Relaxed point defects in Ca6Sn2O (Fm-3m)

Each is one defect in a periodic cell, named by the atoms that it adds and removes. Nearby atoms may have rearranged, and its site needn't be the most stable one. Unless it was free, the lattice is the bulk crystal's, which may come from another functional.

One interstitial Ga atom (Ca36GaO6Sn12, charge +3), loosely relaxed in r2SCAN:
55
Lattice="9.8309 -4.9154 4.9154 9.8309 4.9154 -4.9154 4.9154 9.8309 4.9154" pbc="T T T"
Ca 10.53 4.93 -2.731
Sn 12.357 7.411 -2.402
Ga 7.942 4.797 -1.884
Ca 9.695 2.438 -0.138
Ca 9.725 7.332 -0.094
O 9.819 0.016 -0.016
Ca 12.23 0.06 0.024
Ca 14.794 2.483 -0.005
O 14.769 4.887 0.026
Ca 17.173 4.913 -0.032
Ca 14.792 7.293 -0.007
O 9.815 9.749 -0.012
Ca 12.195 9.74 0.047
Ca 14.819 12.338 0.017
Ca 4.934 2.527 0.068
Ca 12.438 4.875 0.089
O 4.815 4.912 0.153
Ca 7.099 4.934 0.704
Ca 9.829 0.086 2.384
Sn 17.18 2.434 2.431
Ca 14.749 4.944 2.435
Sn 12.259 7.328 2.442
Ca 9.854 9.743 2.364
Ca 19.655 9.804 2.435
Sn 12.23 12.148 2.42
Sn 7.402 -2.466 2.478
Ca 4.915 -0.031 2.521
Sn 7.377 2.391 2.521
Sn 12.288 2.477 2.454
Ca 19.695 4.894 2.525
Ca 4.624 4.97 2.53
Sn 17.201 7.324 2.474
Sn 7.424 7.401 2.515
Ca 14.788 9.743 2.516
Sn 17.263 12.219 2.48
Ca 14.677 -0.013 2.555
Ca 9.945 4.873 2.621
Ca 7.451 9.874 4.642
Ca 9.858 -2.535 4.812
O 5.071 9.821 4.823
Ca 12.295 -0.029 4.906
Ca 14.677 2.377 4.937
Ca 7.431 4.872 4.893
Ca 17.265 4.903 4.935
Ca 19.622 7.3 4.888
Ca 12.341 9.743 4.946
Ca 22.23 9.805 4.863
Ca 9.85 2.5 4.997
O 9.845 4.895 4.952
Ca 12.257 4.936 4.996
Ca 9.821 7.288 4.959
Ca 14.8 7.433 4.973
Sn 17.243 7.392 7.341
Sn 12.259 2.47 7.415
Ca 14.775 4.87 7.397

One interstitial Ga atom (Ca36GaO6Sn12, charge +1, atomic moments summing to 0.7 μB), relaxed in r2SCAN:
55
Lattice="9.8309 -4.9154 4.9154 9.8309 4.9154 -4.9154 4.9154 9.8309 4.9154" pbc="T T T"
Ca 10.427 5.18 -2.686
Sn 12.31 2.466 -2.431
Sn 12.422 7.449 -2.434
Ga 7.931 4.423 -1.998
Ca 9.634 2.506 -0.242
O 9.825 0.01 -0.008
Ca 12.222 0.086 0.017
Ca 5.024 2.543 0.038
Ca 14.797 2.501 0.042
O 14.776 4.903 0.021
Ca 17.177 4.91 -0.043
Ca 9.783 7.334 -0.022
Ca 14.789 7.3 -0.028
O 9.785 9.7 -0.038
Ca 12.197 9.718 -0.007
Ca 12.421 4.854 0.118
O 4.863 4.954 0.12
Ca 14.707 12.393 0.241
Ca 7.187 5.066 0.557
Sn 12.326 -2.427 2.428
Ca 9.854 0.18 2.363
Sn 17.22 2.372 2.437
Ca 14.768 4.968 2.436
Ca 9.795 9.701 2.364
Sn 12.094 11.818 2.369
Sn 7.385 -2.453 2.473
Ca 4.888 -0.025 2.522
Sn 7.38 2.459 2.495
Sn 12.32 2.471 2.491
Ca 19.667 4.809 2.508
Ca 4.747 5.032 2.527
Sn 12.279 7.313 2.472
Sn 17.208 7.315 2.478
Ca 14.748 9.682 2.531
Ca 19.655 9.827 2.452
Ca 14.727 -0.026 2.556
Ca 9.94 4.826 2.622
Sn 7.396 7.399 2.567
Ca 9.861 -2.482 4.703
Ca 7.431 9.874 4.72
Ca 12.341 -0.029 4.933
Ca 14.66 2.402 4.877
Ca 7.416 4.915 4.927
Ca 17.255 4.855 4.915
Ca 19.642 7.272 4.9
Ca 12.335 9.723 4.945
Ca 22.238 9.87 4.855
Ca 9.852 2.498 5.039
O 9.841 4.896 4.975
Ca 12.262 4.949 4.995
Ca 9.821 7.287 4.955
Ca 14.82 7.428 5.041
Sn 12.261 2.473 7.414
Ca 14.792 4.791 7.42
O 14.886 4.982 9.746

One interstitial Ga atom (Ca36GaO6Sn12, charge -1), relaxed in r2SCAN:
55
Lattice="9.8309 -4.9154 4.9154 9.8309 4.9154 -4.9154 4.9154 9.8309 4.9154" pbc="T T T"
Ca 9.961 4.58 -2.586
Sn 12.291 7.331 -2.489
Sn 12.474 2.695 -1.608
Ca 14.456 12.394 -0.41
Ca 9.766 7.4 -0.109
O 9.865 0.022 0.018
Ca 4.906 2.454 -0.031
O 4.925 4.867 -0.026
Ca 7.346 4.875 0.026
O 14.829 4.997 0.118
Ca 17.173 4.975 0.075
Ca 12.389 5.126 0.104
Ca 14.8 7.332 0.052
Ca 12.223 9.76 0.071
Ca 12.278 0.017 0.173
Ca 9.821 2.4 0.16
Ca 14.866 2.566 0.211
Ga 16.846 11.91 0.907
Ca 4.761 4.808 2.322
Ca 9.765 9.827 2.349
Ca 19.298 10.066 2.31
Ca 9.721 -0.097 2.398
Sn 7.349 2.343 2.352
Sn 7.383 7.389 2.376
Sn 12.304 7.421 2.438
Sn 17.23 7.402 2.438
Ca 14.998 10.083 2.383
Sn 12.304 12.27 2.414
Ca 14.857 -0.05 2.518
Sn 12.337 2.45 2.539
Sn 17.212 2.474 2.49
Ca 10.028 4.919 2.466
Ca 19.746 4.927 2.492
Ca 14.718 4.95 2.472
Ca 4.911 -0.07 2.553
Ca 7.474 4.663 4.458
Ca 12.332 -0.03 4.782
O 9.898 4.855 4.78
Ca 17.269 4.968 4.838
Ca 9.856 7.282 4.787
Ca 19.716 7.353 4.816
Ca 14.759 7.517 4.761
Ca 7.263 9.846 4.84
Ca 12.367 9.835 4.781
Ca 22.126 9.901 4.779
Ca 14.751 2.385 4.938
Ca 9.916 2.506 4.921
O 19.665 4.92 4.875
Ca 9.781 -2.531 5.015
Ca 12.224 4.895 5.023
Sn 12.215 2.409 7.259
Ca 14.786 5.107 7.332
Sn 12.256 7.387 7.337
Sn 17.211 7.377 7.342
O 14.653 4.981 9.682

One interstitial Ga atom (Ca36GaO6Sn12, charge -3), relaxed in r2SCAN:
55
Lattice="9.8309 -4.9154 4.9154 9.8309 4.9154 -4.9154 4.9154 9.8309 4.9154" pbc="T T T"
Sn 12.53 2.498 -2.452
Ca 10.113 5.008 -2.488
Sn 6.169 2.475 -2.438
Ga 8.735 2.484 -2.415
Sn 12.313 7.438 -2.372
Ca 7.492 0.423 -0.344
Ca 7.383 4.605 -0.286
Ca 2.446 0.028 -0.016
O 0.099 0.053 -0.004
Ca 14.84 2.506 -0.016
O 14.806 4.946 0.027
Ca 12.436 5.004 0.021
Ca 9.825 7.438 0.003
Ca 14.772 7.391 -0.009
Ca 14.988 12.363 -0.042
Ca 12.265 -0.065 0.081
O 9.945 -0.016 0.066
Ca 10.146 2.431 0.076
Ca 4.651 2.583 0.143
Ca 17.176 4.95 0.08
Ca 12.284 10.138 0.331
Ca 17.283 -0.308 0.387
Ca 9.735 0.002 2.399
Ca 14.749 4.942 2.42
Ca 4.95 4.952 2.433
Sn 17.224 7.344 2.439
Ca 9.591 9.719 2.38
Sn 7.396 -2.453 2.518
Sn 12.097 -2.429 2.468
Ca 5.06 -0.005 2.508
Sn 7.404 2.502 2.459
Sn 12.31 2.527 2.541
Sn 17.193 2.452 2.48
Ca 9.827 4.975 2.495
Sn 7.394 7.345 2.451
Sn 12.316 7.426 2.466
Ca 15.029 9.804 2.537
Ca 19.785 9.909 2.464
Ca 14.501 0.142 2.579
Ca 19.722 4.867 2.575
Ca 19.445 7.297 4.801
Ca 9.77 -2.526 4.898
Ca 9.806 2.55 4.95
O 9.895 4.941 4.94
Ca 12.264 4.858 4.911
Ca 17.174 4.914 4.886
O 19.518 4.881 4.89
Ca 7.524 4.981 4.916
Ca 12.263 0.11 5.002
O 14.599 0.067 4.991
Ca 14.842 2.381 4.997
Ca 10.007 7.376 4.981
Ca 14.62 7.485 4.974
Sn 12.279 2.485 7.433
Ca 14.658 4.975 7.492

One interstitial Ga atom (Ca36GaO6Sn12, charge -2, atomic moments summing to 0.4 μB), relaxed in r2SCAN:
55
Lattice="9.8309 -4.9154 4.9154 9.8309 4.9154 -4.9154 4.9154 9.8309 4.9154" pbc="T T T"
Sn 12.51 2.498 -2.454
Ca 10.099 5.012 -2.474
Sn 6.21 2.486 -2.444
Ga 8.739 2.461 -2.402
Sn 12.312 7.43 -2.38
Ca 7.498 0.347 -0.276
Ca 7.372 4.63 -0.258
Ca 14.991 12.354 -0.052
O 0.078 0.039 0.011
Ca 2.434 0.032 -0.004
Ca 14.824 2.523 -0.013
Ca 12.439 5.006 0.026
O 14.81 4.952 0.028
Ca 9.835 7.442 0.008
Ca 14.769 7.39 -0.017
Ca 12.262 -0.053 0.079
O 9.934 -0.001 0.052
Ca 10.147 2.44 0.099
Ca 4.66 2.596 0.136
Ca 17.184 4.951 0.074
Ca 17.283 -0.24 0.306
Ca 12.283 10.123 0.314
Ca 9.755 0.002 2.411
Sn 7.402 2.492 2.446
Ca 14.748 4.941 2.422
Ca 4.945 4.951 2.436
Sn 17.228 7.342 2.436
Ca 9.594 9.735 2.369
Ca 19.758 9.901 2.447
Sn 7.402 -2.454 2.51
Sn 12.099 -2.429 2.472
Ca 5.042 -0.001 2.519
Sn 17.191 2.439 2.474
Sn 12.314 2.528 2.539
Ca 9.834 4.982 2.495
Sn 7.397 7.35 2.457
Sn 12.315 7.437 2.475
Ca 15.04 9.782 2.527
Ca 14.505 0.149 2.593
Ca 19.722 4.862 2.572
Ca 19.438 7.285 4.802
Ca 9.78 -2.517 4.904
Ca 9.815 2.548 4.946
O 9.897 4.941 4.934
Ca 12.269 4.872 4.914
Ca 17.172 4.902 4.879
O 19.518 4.882 4.891
Ca 7.526 4.963 4.901
Ca 12.258 0.107 5.001
O 14.6 0.072 4.995
Ca 14.828 2.389 5.008
Ca 9.979 7.365 4.971
Ca 14.649 7.475 4.97
Sn 12.276 2.491 7.444
Ca 14.676 4.973 7.483

One interstitial Ga atom (Ca36GaO6Sn12, atomic moments summing to 0.3 μB), relaxed in r2SCAN:
55
Lattice="9.8309 -4.9154 4.9154 9.8309 4.9154 -4.9154 4.9154 9.8309 4.9154" pbc="T T T"
Ca 9.735 4.877 -2.496
Sn 12.288 7.384 -2.46
Sn 12.238 2.808 -1.891
Ca 14.403 12.455 -0.164
Ca 4.924 2.485 0.005
O 4.934 4.894 0.018
Ca 12.348 5.116 0.024
Ca 14.736 7.298 0.036
Ca 9.748 7.447 0.02
Ca 2.353 0.032 0.067
Ca 9.784 2.413 0.083
Ca 14.751 2.57 0.083
Ca 7.326 4.897 0.132
O 14.791 4.97 0.057
Ca 17.163 4.962 0.062
Ca 12.191 9.776 0.101
Ca 12.256 0.033 0.152
Ca 19.298 10.055 2.238
Sn 7.337 2.276 2.299
Ca 9.733 -0.064 2.376
Ca 4.805 4.912 2.402
Ca 14.705 4.909 2.433
Sn 12.324 7.407 2.414
Sn 17.234 7.383 2.416
Ca 9.72 9.903 2.383
Ca 15.048 10.04 2.381
Sn 12.284 12.299 2.427
Ca 4.951 -0.061 2.512
Ca 14.868 -0.011 2.524
Sn 12.359 2.423 2.488
Sn 17.191 2.489 2.502
Ca 10.095 4.856 2.47
Ca 19.738 4.897 2.513
Sn 7.353 7.384 2.522
Ca 7.601 4.381 4.466
Ca 9.941 7.267 4.721
Ca 12.372 9.827 4.736
Ca 22.089 9.959 4.743
Ca 12.373 -0.072 4.809
O 9.989 4.753 4.771
Ca 17.249 5.007 4.836
Ca 19.7 7.381 4.81
Ca 14.753 7.501 4.777
O 9.746 -4.837 4.87
Ca 10.058 2.429 4.945
Ca 14.748 2.396 4.947
O 19.645 4.942 4.907
O 14.783 9.855 4.889
Ca 9.804 -2.488 4.966
Ca 12.285 4.886 5.048
Ga 7.183 6.763 5.541
Sn 12.272 2.422 7.331
Sn 12.275 7.381 7.328
Sn 17.199 7.388 7.346
Ca 14.834 5.039 7.395

One interstitial Ga atom (Ca36GaO6Sn12, charge +2, atomic moments summing to 0.5 μB), relaxed in r2SCAN:
55
Lattice="9.8309 -4.9154 4.9154 9.8309 4.9154 -4.9154 4.9154 9.8309 4.9154" pbc="T T T"
Ca 9.809 4.927 -2.512
Sn 7.351 2.46 -2.429
Sn 12.3 7.403 -2.426
Sn 12.285 2.481 -2.279
Ca 7.469 0.049 -0.036
Ca 17.18 0.143 0.011
O 19.536 0.127 0.013
Ca 2.31 0.364 0.009
Ca 9.828 2.402 0.032
Ca 4.98 2.543 0.027
Ca 14.753 2.536 0.032
O 4.931 4.908 0.014
Ca 7.339 4.882 -0.023
O 14.736 4.925 -0.017
Ca 12.324 4.95 0.019
Ca 17.137 4.989 -0.028
Ca 14.679 7.283 -0.027
Ca 9.834 7.43 -0.035
O 9.821 9.836 0.015
Ca 12.189 9.773 0.027
Ca 14.355 12.451 0.003
Sn 7.388 7.363 2.281
Ca 9.851 -0.031 2.383
Sn 7.367 2.421 2.419
Sn 12.313 2.426 2.414
Ca 14.768 4.918 2.396
Ca 4.957 4.969 2.427
Sn 12.314 7.374 2.424
Ca 9.781 9.802 2.421
Ca 19.682 9.801 2.381
Sn 7.381 -2.442 2.463
Ca 4.889 -0.046 2.485
Ca 14.728 -0.006 2.515
Sn 17.185 2.49 2.498
Ca 9.858 4.903 2.505
Ca 19.642 4.944 2.525
Sn 17.213 7.353 2.478
Ca 14.81 9.875 2.484
Ca 9.69 -2.425 4.94
Ca 12.362 -0.077 4.941
Ca 9.998 2.422 4.883
Ca 14.739 2.384 4.881
Ca 7.538 4.499 4.895
O 9.958 4.788 4.894
Ca 12.311 4.795 4.901
Ca 17.233 4.981 4.909
Ca 10.173 7.227 4.901
Ga 7.332 7.328 4.918
Ca 19.715 7.319 4.938
Ca 14.698 7.432 4.882
O 14.759 9.828 4.891
Ca 17.177 9.768 4.921
Sn 12.281 2.442 7.357
Ca 14.728 4.951 7.441
Sn 17.197 7.389 7.354
